Relaxed structures from a DFT study of the fcc Rh(111) / 3.6 S atoms per nm² / fcc Rh(111) junction

They can include metastable forms and reference structures, such as a clean host or a free molecule. Learned potentials proposed many of the starting structures, and made any amorphous part.

One of the parted halves (Rh45S), relaxed in r2SCAN with the first 18 atoms held:
46
Lattice="8.0623 0 0 -4.0312 6.9822 0 0 0 33" pbc="T T F"
Rh 0 1.552 6.5
Rh 2.687 1.552 6.5
Rh 5.375 1.552 6.5
Rh -1.344 3.879 6.5
Rh 1.344 3.879 6.5
Rh 4.031 3.879 6.5
Rh -2.687 6.206 6.5
Rh 0 6.206 6.5
Rh 2.687 6.206 6.5
Rh 1.344 0.776 8.694
Rh 4.031 0.776 8.694
Rh 6.719 0.776 8.694
Rh 0 3.103 8.694
Rh 2.687 3.103 8.694
Rh 5.375 3.103 8.694
Rh -1.344 5.431 8.694
Rh 1.344 5.431 8.694
Rh 4.031 5.431 8.694
Rh 2.687 0 10.879
Rh 1.344 2.327 10.879
Rh 4.03 2.327 10.88
Rh 6.719 2.322 10.878
Rh 0.005 4.658 10.878
Rh 2.687 4.66 10.864
Rh 5.37 4.658 10.878
Rh 1.347 6.98 10.865
Rh 4.027 6.98 10.865
Rh -1.344 3.881 13.045
Rh -0.004 1.56 13.07
Rh 2.687 1.552 13.06
Rh 5.378 1.561 13.07
Rh 1.336 3.878 13.07
Rh 4.039 3.878 13.07
Rh -2.682 6.201 13.07
Rh -0.005 6.201 13.07
Rh 2.687 6.207 13.061
Rh 1.343 0.779 15.219
Rh 4.032 0.779 15.219
Rh 6.719 0.755 15.204
Rh 2.687 3.109 15.218
Rh 1.365 5.447 15.205
Rh 4.009 5.447 15.205
Rh 0.047 3.081 15.305
Rh 5.328 3.081 15.306
Rh -1.344 5.489 15.305
S -1.344 3.884 16.867

One of the parted halves (Rh43S), relaxed in r2SCAN with the first 18 atoms held:
44
Lattice="8.0623 0 0 -4.0312 6.9822 0 0 0 33" pbc="T T F"
Rh 2.674 0.01 24.105
Rh 5.362 0.01 24.105
Rh 8.049 0.01 24.105
Rh 1.33 2.337 24.105
Rh 4.018 2.337 24.105
Rh 6.705 2.337 24.105
Rh -0.013 4.664 24.105
Rh 2.674 4.664 24.105
Rh 5.362 4.664 24.105
Rh -0.013 1.561 26.299
Rh 2.674 1.561 26.299
Rh 5.362 1.561 26.299
Rh -1.357 3.889 26.299
Rh 1.33 3.889 26.299
Rh 4.018 3.889 26.299
Rh -2.701 6.216 26.299
Rh -0.013 6.216 26.299
Rh 2.674 6.216 26.299
S -1.432 3.934 16.036
Rh -0.005 0.038 17.624
Rh 6.689 2.285 17.552
Rh 2.655 4.643 17.623
Rh 0.026 4.705 17.551
Rh 5.266 4.72 17.597
Rh 1.426 6.937 17.644
Rh 1.297 2.356 17.664
Rh 2.681 1.554 19.706
Rh 5.317 1.586 19.709
Rh 4.015 3.842 19.702
Rh -2.665 6.238 19.704
Rh -0.057 6.24 19.709
Rh -0.022 1.563 19.755
Rh -1.378 3.9 19.765
Rh 1.325 3.892 19.754
Rh 2.679 6.211 19.771
Rh 1.334 0.785 21.934
Rh 4.02 0.785 21.927
Rh 6.703 0.783 21.93
Rh -0.01 3.112 21.933
Rh 2.677 3.111 21.934
Rh 5.353 3.114 21.93
Rh -1.362 5.449 21.93
Rh 1.333 5.444 21.931
Rh 4.017 5.439 21.922

One of the parted halves (Rh43S, net moment 0.4 μB), relaxed in r2SCAN with the first 18 atoms held:
44
Lattice="8.0623 0 0 -4.0312 6.9822 0 0 0 33" pbc="T T F"
Rh 2.674 0.01 24.105
Rh 5.362 0.01 24.105
Rh 8.049 0.01 24.105
Rh 1.33 2.337 24.105
Rh 4.018 2.337 24.105
Rh 6.705 2.337 24.105
Rh -0.013 4.664 24.105
Rh 2.674 4.664 24.105
Rh 5.362 4.664 24.105
Rh -0.013 1.561 26.299
Rh 2.674 1.561 26.299
Rh 5.362 1.561 26.299
Rh -1.357 3.889 26.299
Rh 1.33 3.889 26.299
Rh 4.018 3.889 26.299
Rh -2.701 6.216 26.299
Rh -0.013 6.216 26.299
Rh 2.674 6.216 26.299
S -1.421 3.924 16.029
Rh 6.7 2.28 17.55
Rh 0.033 4.698 17.548
Rh -0.003 0.021 17.615
Rh 2.667 4.648 17.615
Rh 5.275 4.711 17.592
Rh 1.414 6.943 17.63
Rh 1.306 2.348 17.653
Rh 2.682 1.553 19.696
Rh 5.323 1.581 19.702
Rh 4.017 3.844 19.699
Rh 1.326 3.89 19.75
Rh -2.665 6.235 19.701
Rh -0.05 6.238 19.702
Rh -0.02 1.562 19.751
Rh -1.374 3.897 19.763
Rh 2.684 6.207 19.765
Rh 1.336 0.784 21.929
Rh 4.019 0.785 21.921
Rh 6.704 0.781 21.926
Rh -0.009 3.111 21.931
Rh 2.678 3.11 21.929
Rh 5.355 3.111 21.925
Rh -1.359 5.447 21.926
Rh 1.334 5.443 21.927
Rh 4.021 5.438 21.921
